Relaxed crystal structures

Sr7Al12ZrO24Se2 (Cm), relaxed in r2SCAN:
{"group": "Cm", "cell": {"a": 13.16, "b": 13.123, "c": 9.201, "beta": 90.06}, "sites": [["Sr", "2a", 0, 0, 0], ["Sr", "2a", 0.1175, 0, 0.5054], ["Sr", "2a", 0.4974, 0, 0.4894], ["Sr", "4b", 0.3139, 0.1892, 0.8766], ["Sr", "4b", 0.3149, 0.3134, 0.3761], ["Al", "4b", 0.0603, 0.25, 0.9392], ["Al", "4b", 0.0626, 0.2537, 0.4428], ["Al", "4b", 0.1843, 0.3779, 0.6996], ["Al", "4b", 0.1855, 0.1265, 0.1965], ["Al", "4b", 0.435, 0.3763, 0.6882], ["Al", "4b", 0.436, 0.1252, 0.1827], ["Zr", "2a", 0.6076, 0, 0.0168], ["O", "2a", 0.1595, 0, 0.2436], ["O", "2a", 0.4683, 0, 0.2246], ["O", "2a", 0.6585, 0, 0.772], ["O", "2a", 0.9724, 0, 0.7331], ["O", "4b", 0.0036, 0.1516, 0.5309], ["O", "4b", 0.005, 0.3593, 0.0196], ["O", "4b", 0.1043, 0.1529, 0.0516], ["O", "4b", 0.1081, 0.3564, 0.5462], ["O", "4b", 0.1639, 0.2923, 0.8407], ["O", "4b", 0.1667, 0.1992, 0.3539], ["O", "4b", 0.3086, 0.3554, 0.6403], ["O", "4b", 0.31, 0.1535, 0.1402], ["O", "4b", 0.4592, 0.3041, 0.8432], ["O", "4b", 0.464, 0.1961, 0.3367], ["Se", "2a", 0.3104, 0, 0.6856], ["Se", "2a", 0.796, 0, 0.1643]]}

Sr7Al12ReO24Se2 (R3m), relaxed in r2SCAN:
{"group": "R3m", "cell": {"a": 13.058, "c": 16.099}, "sites": [["Sr", "3a", 0, 0, 0], ["Sr", "9b", 0.1261, 0.8739, 0.2507], ["Sr", "9b", 0.1269, 0.8731, 0.7578], ["Al", "18c", 0.0007, 0.2462, 0.4398], ["Al", "18c", 0.0829, 0.4142, 0.6096], ["Re", "3a", 0, 0, 0.5167], ["O", "9b", 0.0895, 0.9105, 0.4396], ["O", "9b", 0.1015, 0.8985, 0.9364], ["O", "9b", 0.1916, 0.8084, 0.1341], ["O", "9b", 0.2043, 0.7957, 0.6502], ["O", "18c", 0.01, 0.3068, 0.3408], ["O", "18c", 0.0398, 0.364, 0.5083], ["Se", "3a", 0, 0, 0.187], ["Se", "3a", 0, 0, 0.6726]]}

Sr7Al12MoO24Se2 (Cm), relaxed in r2SCAN:
{"group": "Cm", "cell": {"a": 13.102, "b": 13.179, "c": 9.247, "beta": 90.97}, "sites": [["Sr", "2a", 0, 0, 0], ["Sr", "2a", 0.1231, 0, 0.4948], ["Sr", "2a", 0.508, 0, 0.5235], ["Sr", "4b", 0.3191, 0.1884, 0.1267], ["Sr", "4b", 0.32, 0.3143, 0.6144], ["Al", "4b", 0.07, 0.2399, 0.0662], ["Al", "4b", 0.0696, 0.2566, 0.5587], ["Al", "4b", 0.1878, 0.3794, 0.3017], ["Al", "4b", 0.195, 0.125, 0.8076], ["Al", "4b", 0.4427, 0.3781, 0.31], ["Al", "4b", 0.445, 0.1292, 0.8193], ["Mo", "2a", 0.5714, 0, 0.0098], ["O", "2a", 0.1743, 0, 0.7512], ["O", "2a", 0.48, 0, 0.8029], ["O", "2a", 0.6507, 0, 0.228], ["O", "2a", 0.9864, 0, 0.2714], ["O", "4b", 0.011, 0.1565, 0.466], ["O", "4b", 0.0225, 0.3453, 0.9722], ["O", "4b", 0.1195, 0.1434, 0.9596], ["O", "4b", 0.1209, 0.359, 0.4625], ["O", "4b", 0.167, 0.2823, 0.1785], ["O", "4b", 0.1704, 0.2021, 0.6569], ["O", "4b", 0.3155, 0.3642, 0.3546], ["O", "4b", 0.3202, 0.1546, 0.8643], ["O", "4b", 0.4626, 0.31, 0.151], ["O", "4b", 0.4698, 0.1877, 0.6562], ["Se", "2a", 0.321, 0, 0.3225], ["Se", "2a", 0.8089, 0, 0.8084]]}

Sr8Al11MoO24Se2 (P1), relaxed in r2SCAN:
{"group": "P1", "cell": {"a": 9.49, "b": 9.395, "c": 9.138, "alpha": 90.02, "beta": 89.6, "gamma": 89.46}, "sites": [["Sr", "1a", 0.1921, 0.8079, 0.8079], ["Sr", "1a", 0.8389, 0.1873, 0.8057], ["Sr", "1a", 0.2966, 0.3226, 0.6895], ["Sr", "1a", 0.2056, 0.1984, 0.1879], ["Sr", "1a", 0.6944, 0.3028, 0.3286], ["Sr", "1a", 0.3086, 0.7017, 0.3132], ["Sr", "1a", 0.7982, 0.8177, 0.1842], ["Sr", "1a", 0.6925, 0.6971, 0.6944], ["Mo", "1a", 0.5035, 1.0194, 0.76], ["Al", "1a", 0.2571, 0.5011, -0.0004], ["Al", "1a", -0.0007, 0.5028, 0.7564], ["Al", "1a", 0.2416, 0.0073, 0.5073], ["Al", "1a", 0.5153, 0.2684, 0.0115], ["Al", "1a", 0.0034, 0.2565, 0.4935], ["Al", "1a", 0.0068, 0.5055, 0.2492], ["Al", "1a", 0.7629, -0.0027, 0.5066], ["Al", "1a", 0.5012, 0.0048, 0.257], ["Al", "1a", 0.7562, 0.5093, 0.0104], ["Al", "1a", 0.0002, 0.7493, 0.5031], ["Al", "1a", 0.4989, 0.7485, -0.0041], ["O", "1a", 0.1609, 0.5394, 0.8412], ["O", "1a", 0.8504, 0.4521, 0.8561], ["O", "1a", 0.3116, 0.0453, 0.6821], ["O", "1a", 0.1577, 0.4527, 0.1514], ["O", "1a", 0.1445, 0.8555, 0.5446], ["O", "1a", 0.1612, 0.167, 0.4536], ["O", "1a", 0.857, 0.1534, 0.5342], ["O", "1a", 0.3582, 0.3496, 0.9538], ["O", "1a", 0.4526, 0.8211, 0.8237], ["O", "1a", 0.039, 0.3486, 0.6551], ["O", "1a", 0.4653, 0.1615, 0.1603], ["O", "1a", 0.5884, 0.1813, 0.856], ["O", "1a", 0.6521, 0.0387, 0.3596], ["O", "1a", 0.3518, 0.9618, 0.3602], ["O", "1a", 0.8627, 0.5688, 0.1516], ["O", "1a", 0.6986, 0.9625, 0.6846], ["O", "1a", 0.6526, 0.3713, 0.0763], ["O", "1a", 0.6593, 0.6615, 0.9604], ["O", "1a", 0.3485, 0.6544, 0.0474], ["O", "1a", 0.8465, 0.8396, 0.4508], ["O", "1a", 0.9518, 0.3525, 0.3409], ["O", "1a", 0.5375, 0.8571, 0.1461], ["O", "1a", 0.9551, 0.6596, 0.6645], ["O", "1a", 0.0619, 0.6449, 0.3595], ["Se", "1a", 0.0141, -0.0003, 0.0157], ["Se", "1a", 0.4983, 0.5057, 0.5034]]}

Sr7Al12ReO24Se2 (Cm), relaxed in r2SCAN:
{"group": "Cm", "cell": {"a": 13.148, "b": 13.099, "c": 9.285, "beta": 91.49}, "sites": [["Sr", "2a", 0, 0, 0], ["Sr", "2a", 0.0878, 0, 0.5192], ["Sr", "2a", 0.4883, 0, 0.519], ["Sr", "4b", 0.3024, 0.1844, 0.1294], ["Sr", "4b", 0.3124, 0.3058, 0.5944], ["Al", "4b", 0.0584, 0.239, 0.0633], ["Al", "4b", 0.0592, 0.2613, 0.5525], ["Al", "4b", 0.1738, 0.3805, 0.2968], ["Al", "4b", 0.1882, 0.1281, 0.8057], ["Al", "4b", 0.4302, 0.3766, 0.2985], ["Al", "4b", 0.4335, 0.1324, 0.8181], ["Re", "2a", 0.5433, 0, 0.0149], ["O", "2a", 0.1788, 0, 0.7579], ["O", "2a", 0.4623, 0, 0.8169], ["O", "2a", 0.6313, 0, 0.2142], ["O", "2a", 0.9744, 0, 0.2705], ["O", "4b", -0.0044, 0.1696, 0.4501], ["O", "4b", 0.0177, 0.3486, 0.9687], ["O", "4b", 0.1164, 0.1456, 0.9604], ["O", "4b", 0.1135, 0.3655, 0.4621], ["O", "4b", 0.1505, 0.2791, 0.1832], ["O", "4b", 0.1553, 0.2009, 0.6534], ["O", "4b", 0.3027, 0.3639, 0.3385], ["O", "4b", 0.3118, 0.1676, 0.8601], ["O", "4b", 0.4481, 0.3121, 0.1351], ["O", "4b", 0.4616, 0.1794, 0.6503], ["Se", "2a", 0.2914, 0, 0.3392], ["Se", "2a", 0.8846, 0, 0.7243]]}

Sr7Al12TaO24Se2 (P1), relaxed in r2SCAN:
{"group": "P1", "cell": {"a": 9.283, "b": 9.261, "c": 9.283, "alpha": 88.63, "beta": 90.63, "gamma": 90.58}, "sites": [["Ta", "1a", 0.2717, 0.7639, 0.7805], ["Sr", "1a", 0.8094, 0.1982, 0.8082], ["Sr", "1a", 0.319, 0.2982, 0.677], ["Sr", "1a", 0.1913, 0.2049, 0.2079], ["Sr", "1a", 0.7223, 0.282, 0.2845], ["Sr", "1a", 0.3179, 0.6776, 0.2877], ["Sr", "1a", 0.8048, 0.8106, 0.2075], ["Sr", "1a", 0.6784, 0.6733, 0.6723], ["Al", "1a", 0.5108, 0.009, 0.748], ["Al", "1a", 0.2436, 0.5017, -0.0188], ["Al", "1a", -0.0043, 0.4962, 0.7424], ["Al", "1a", 0.2473, -0.0179, 0.5064], ["Al", "1a", 0.4896, 0.2539, -0.0042], ["Al", "1a", 0.0036, 0.2481, 0.5091], ["Al", "1a", 0.007, 0.5127, 0.2505], ["Al", "1a", 0.7508, 0, 0.5084], ["Al", "1a", 0.4874, -0.0092, 0.2543], ["Al", "1a", 0.7499, 0.5088, 0.001], ["Al", "1a", 0.0032, 0.7437, 0.5039], ["Al", "1a", 0.5102, 0.7528, 0], ["O", "1a", 0.1534, 0.5744, 0.8224], ["O", "1a", 0.8508, 0.4565, 0.854], ["O", "1a", 0.3615, 0.0371, 0.6417], ["O", "1a", 0.1581, 0.4761, 0.1452], ["O", "1a", 0.1617, 0.8214, 0.5885], ["O", "1a", 0.1476, 0.1368, 0.4696], ["O", "1a", 0.8383, 0.1635, 0.5401], ["O", "1a", 0.3278, 0.3411, 0.9438], ["O", "1a", 0.4422, 0.8672, 0.8598], ["O", "1a", 0.0504, 0.3325, 0.6714], ["O", "1a", 0.4494, 0.142, 0.145], ["O", "1a", 0.5424, 0.1689, 0.8369], ["O", "1a", 0.6369, 0.0293, 0.3609], ["O", "1a", 0.3276, 0.9393, 0.3442], ["O", "1a", 0.8463, 0.5464, 0.1584], ["O", "1a", 0.6678, 0.9487, 0.6716], ["O", "1a", 0.6313, 0.3678, 0.0423], ["O", "1a", 0.6659, 0.6714, 0.946], ["O", "1a", 0.3478, 0.6574, 0.0017], ["O", "1a", 0.8594, 0.8566, 0.463], ["O", "1a", 0.9833, 0.3578, 0.3562], ["O", "1a", 0.5336, 0.8303, 0.1659], ["O", "1a", 0.9273, 0.6181, 0.6192], ["O", "1a", 0.0552, 0.6726, 0.3393], ["Se", "1a", -0.0762, 0.0809, 0.0825], ["Se", "1a", 0.5093, 0.4689, 0.4619]]}

Sr7Al12HfO24Se2 (Cm), relaxed in r2SCAN:
{"group": "Cm", "cell": {"a": 13.256, "b": 12.943, "c": 9.291, "beta": 91.05}, "sites": [["Sr", "2a", 0, 0, 0], ["Sr", "2a", 0.077, 0, 0.5303], ["Sr", "2a", 0.4662, 0, 0.4831], ["Sr", "4b", 0.2771, 0.193, 0.1233], ["Sr", "4b", 0.2965, 0.3028, 0.6143], ["Al", "4b", 0.0353, 0.2629, 0.0486], ["Al", "4b", 0.0466, 0.2529, 0.5553], ["Al", "4b", 0.1724, 0.3733, 0.318], ["Al", "4b", 0.1734, 0.1308, 0.8139], ["Al", "4b", 0.4142, 0.1214, 0.8022], ["Al", "4b", 0.4157, 0.3688, 0.2931], ["Hf", "2a", 0.5732, 0, 0.0751], ["O", "2a", 0.15, 0, 0.7936], ["O", "2a", 0.4084, 0, 0.7293], ["O", "2a", 0.667, 0, 0.2575], ["O", "2a", 0.9309, 0, 0.2537], ["O", "4b", 0.1039, 0.1662, 0.9651], ["O", "4b", 0.1043, 0.3598, 0.4734], ["O", "4b", 0.1234, 0.3298, 0.1536], ["O", "4b", 0.1427, 0.1901, 0.6512], ["O", "4b", 0.2937, 0.3253, 0.3418], ["O", "4b", 0.2975, 0.1695, 0.8575], ["O", "4b", 0.4361, 0.2993, 0.1319], ["O", "4b", 0.4486, 0.1971, 0.6562], ["O", "4b", 0.4947, 0.3373, 0.4372], ["O", "4b", 0.4965, 0.1206, 0.957], ["Se", "2a", 0.2563, 0, 0.3124], ["Se", "2a", 0.8767, 0, 0.7286]]}

Sr7Al12WO24Se2 (Cm), relaxed in r2SCAN:
{"group": "Cm", "cell": {"a": 13.121, "b": 13.175, "c": 9.255, "beta": 91.09}, "sites": [["Sr", "2a", 0, 0, 0], ["Sr", "2a", 0.1182, 0, 0.4984], ["Sr", "2a", 0.5053, 0, 0.5245], ["Sr", "4b", 0.3163, 0.1883, 0.1278], ["Sr", "4b", 0.3185, 0.3128, 0.6109], ["Al", "4b", 0.0674, 0.2572, 0.5581], ["Al", "4b", 0.0678, 0.2395, 0.0667], ["Al", "4b", 0.1849, 0.3795, 0.3013], ["Al", "4b", 0.1934, 0.1257, 0.8078], ["Al", "4b", 0.4402, 0.3782, 0.3088], ["Al", "4b", 0.4423, 0.13, 0.8197], ["W", "2a", 0.5591, 0, 0.0183], ["O", "2a", 0.1745, 0, 0.7533], ["O", "2a", 0.4755, 0, 0.8082], ["O", "2a", 0.6463, 0, 0.2273], ["O", "2a", 0.9846, 0, 0.272], ["O", "4b", 0.0075, 0.1582, 0.4647], ["O", "4b", 0.0208, 0.3456, 0.9727], ["O", "4b", 0.1184, 0.1441, 0.9598], ["O", "4b", 0.1193, 0.3597, 0.4628], ["O", "4b", 0.164, 0.2812, 0.1804], ["O", "4b", 0.1675, 0.2013, 0.656], ["O", "4b", 0.3129, 0.3646, 0.3518], ["O", "4b", 0.3182, 0.1573, 0.864], ["O", "4b", 0.4601, 0.3104, 0.1494], ["O", "4b", 0.4685, 0.1859, 0.6557], ["Se", "2a", 0.3166, 0, 0.3258], ["Se", "2a", 0.8187, 0, 0.7965]]}

Sr7Al12WO24Se2 (Cm), relaxed in HSEsol:
{"group": "Cm", "cell": {"a": 13.016, "b": 13.083, "c": 9.189, "beta": 91.07}, "sites": [["Sr", "2a", 0, 0, 0], ["Sr", "2a", 0.1221, 0, 0.4955], ["Sr", "2a", 0.5074, 0, 0.5254], ["Sr", "4b", 0.3202, 0.1871, 0.1284], ["Sr", "4b", 0.3212, 0.3143, 0.6123], ["Al", "4b", 0.0699, 0.2573, 0.5582], ["Al", "4b", 0.0707, 0.239, 0.0665], ["Al", "4b", 0.1873, 0.3794, 0.3003], ["Al", "4b", 0.1957, 0.1254, 0.8071], ["Al", "4b", 0.4427, 0.3782, 0.3098], ["Al", "4b", 0.445, 0.13, 0.8202], ["W", "2a", 0.5639, 0, 0.0154], ["O", "2a", 0.1771, 0, 0.7491], ["O", "2a", 0.4797, 0, 0.8072], ["O", "2a", 0.6497, 0, 0.2241], ["O", "2a", 0.9875, 0, 0.2708], ["O", "4b", 0.0106, 0.1565, 0.4667], ["O", "4b", 0.0243, 0.3458, 0.973], ["O", "4b", 0.1187, 0.1424, 0.9583], ["O", "4b", 0.1198, 0.3603, 0.461], ["O", "4b", 0.1683, 0.28, 0.1796], ["O", "4b", 0.1714, 0.2031, 0.6562], ["O", "4b", 0.3152, 0.3649, 0.3544], ["O", "4b", 0.3204, 0.1562, 0.8664], ["O", "4b", 0.4623, 0.3096, 0.1506], ["O", "4b", 0.4697, 0.1866, 0.6557], ["Se", "2a", 0.3204, 0, 0.3254], ["Se", "2a", 0.8152, 0, 0.8015]]}

Sr8Al11NbO24Se2 (P-4), relaxed in r2SCAN:
{"group": "P-4", "cell": {"a": 9.443, "c": 9.078}, "sites": [["Sr", "4h", 0.1792, 0.304, 0.4392], ["Sr", "4h", 0.2056, 0.6939, 0.063], ["Al", "1a", 0, 0, 0], ["Al", "1b", 0, 0, 0.5], ["Al", "1c", 0.5, 0.5, 0], ["Al", "4h", 0.0003, 0.7495, 0.7518], ["Al", "4h", 0.244, 0.5072, 0.7434], ["Nb", "1d", 0.5, 0.5, 0.5], ["O", "4h", 0.0394, 0.8421, 0.5907], ["O", "4h", 0.0525, 0.1498, 0.9016], ["O", "4h", 0.1476, 0.3534, 0.7085], ["O", "4h", 0.1587, 0.6637, 0.7954], ["O", "4h", 0.3084, 0.5472, 0.5618], ["O", "4h", 0.346, 0.4662, 0.8988], ["Se", "2g", 0, 0.5, 0.2361]]}
